Relaxed surfaces of W2B (I4/mcm)

Miller indices refer to the conventional cell with roughly a = 5.6 Å, c = 4.7 Å. A slab's termination, or an adsorbate's site, needn't be the most stable one. Unless it was free, the lattice is the bulk crystal's, which may come from another functional.

A (001) slab (8 B and 16 W atoms), relaxed in RPBE with the first 12 atoms held:
24
Lattice="5.6051 0 0 0 5.6051 0 0 0 23.1473" pbc="T T F"
W 1.829 0.973 6.2
W 4.632 1.829 6.2
W 0.973 3.776 6.2
W 3.776 4.632 6.2
B 0 0 7.238
B 2.803 2.803 7.238
W 3.756 0.953 8.522
W 0.953 1.849 8.522
W 4.652 3.756 8.522
W 1.849 4.652 8.522
B 0 0 9.723
B 2.803 2.803 9.723
W 1.833 0.97 10.944
W 4.635 1.833 10.944
W 0.97 3.772 10.944
W 3.772 4.635 10.944
B 0 0 12.112
B 2.803 2.803 12.112
W 3.771 0.968 13.326
W 0.968 1.834 13.326
W 4.637 3.771 13.326
W 1.834 4.637 13.326
B 0 0 14.063
B 2.803 2.803 14.063

A (001) slab with H added as an adsorbate (16 B, 1 H and 32 W atoms), relaxed in RPBE with the first 24 atoms held:
49
Lattice="5.6051 5.6051 0 -5.6051 5.6051 0 0 0 23.1473" pbc="T T F"
B 0 0 6.597
B -2.803 2.803 6.597
B 2.803 2.803 6.597
B 0 5.605 6.597
W 0.968 1.834 7.334
W -0.968 3.771 7.334
W -3.771 4.637 7.334
W 1.834 4.637 7.334
W -1.834 6.573 7.334
W 3.771 6.573 7.334
W 0.968 7.439 7.334
W -0.968 9.376 7.334
B 0 0 8.522
B -2.803 2.803 8.522
B 2.803 2.803 8.522
B 0 5.605 8.522
W -0.953 1.849 9.723
W 0.953 3.756 9.723
W -1.849 4.652 9.723
W 3.756 4.652 9.723
W -3.756 6.558 9.723
W 1.849 6.558 9.723
W -0.953 7.454 9.723
W 0.953 9.361 9.723
B -0.002 0.002 10.928
B -2.801 2.8 10.928
B 2.805 2.806 10.937
B 0.003 5.608 10.937
W 0.965 1.836 12.142
W -0.967 3.768 12.142
W -3.769 4.638 12.145
W 1.839 4.642 12.147
W -1.835 6.572 12.138
W 0.97 7.449 12.148
W -0.959 9.378 12.148
W 3.768 6.57 12.159
B -0.007 5.601 13.418
B -2.806 8.4 13.418
B 5.599 5.607 13.465
B 2.804 8.402 13.465
W -0.949 1.854 14.463
W 0.963 3.766 14.456
W -1.82 4.638 14.462
W 3.773 4.578 14.472
W -3.769 6.588 14.462
W 1.775 6.576 14.472
W -0.966 7.442 14.468
W 0.99 9.398 14.467
H 3.502 6.304 15.553

A (001) slab with H added as an adsorbate (16 B, 1 H and 32 W atoms), relaxed in RPBE with the first 24 atoms held:
49
Lattice="5.6051 5.6051 0 -5.6051 5.6051 0 0 0 23.1473" pbc="T T F"
B 0 0 6.597
B -2.803 2.803 6.597
B 2.803 2.803 6.597
B 0 5.605 6.597
W 0.968 1.834 7.334
W -0.968 3.771 7.334
W -3.771 4.637 7.334
W 1.834 4.637 7.334
W -1.834 6.573 7.334
W 3.771 6.573 7.334
W 0.968 7.439 7.334
W -0.968 9.376 7.334
B 0 0 8.522
B -2.803 2.803 8.522
B 2.803 2.803 8.522
B 0 5.605 8.522
W -0.953 1.849 9.723
W 0.953 3.756 9.723
W -1.849 4.652 9.723
W 3.756 4.652 9.723
W -3.756 6.558 9.723
W 1.849 6.558 9.723
W -0.953 7.454 9.723
W 0.953 9.361 9.723
B 0.001 0.002 10.937
B -2.8 2.803 10.937
B 2.8 2.802 10.937
B -0.001 5.603 10.937
W -3.767 4.64 12.134
W 1.842 4.644 12.131
W -1.838 6.57 12.134
W 3.764 6.566 12.131
W 0.967 7.44 12.145
W -0.967 9.375 12.145
W 0.963 1.84 12.159
W -0.963 3.765 12.159
B 0 0.005 13.441
B -2.798 2.803 13.441
B 2.798 2.802 13.441
B 0 5.601 13.441
W -1.012 1.791 14.503
W 1.012 3.814 14.503
W 3.762 4.645 14.467
W -1.874 4.676 14.452
W -3.731 6.534 14.452
W 1.843 6.565 14.467
W -0.973 7.434 14.463
W 0.973 9.381 14.463
H 0 2.803 15.74

A (001) slab (16 B and 32 W atoms), relaxed in RPBE with the first 24 atoms held:
48
Lattice="5.6051 5.6051 0 -5.6051 5.6051 0 0 0 23.1473" pbc="T T F"
B 0 0 6.597
B -2.803 2.803 6.597
B 2.803 2.803 6.597
B 0 5.605 6.597
W 0.968 1.834 7.334
W -0.968 3.771 7.334
W -3.771 4.637 7.334
W 1.834 4.637 7.334
W -1.834 6.573 7.334
W 3.771 6.573 7.334
W 0.968 7.439 7.334
W -0.968 9.376 7.334
B 0 0 8.522
B -2.803 2.803 8.522
B 2.803 2.803 8.522
B 0 5.605 8.522
W -0.953 1.849 9.723
W 0.953 3.756 9.723
W -1.849 4.652 9.723
W 3.756 4.652 9.723
W -3.756 6.558 9.723
W 1.849 6.558 9.723
W -0.953 7.454 9.723
W 0.953 9.361 9.723
B 2.802 2.802 10.931
B 0 5.604 10.931
B 5.604 5.604 10.93
B 2.802 8.407 10.93
W 0.964 1.836 12.142
W -0.966 3.767 12.142
W -3.769 4.639 12.144
W 1.839 4.641 12.141
W -1.838 6.569 12.139
W 3.77 6.573 12.145
W 0.967 7.443 12.143
W -0.965 9.375 12.143
B 0.001 0.003 13.445
B -2.8 2.803 13.445
B 2.802 2.802 13.417
B 0 5.605 13.417
W -0.976 1.827 14.471
W 0.963 3.766 14.457
W -1.824 4.643 14.465
W 3.767 4.629 14.464
W -3.765 6.583 14.465
W 1.826 6.569 14.464
W -0.969 7.439 14.46
W 0.977 9.384 14.468
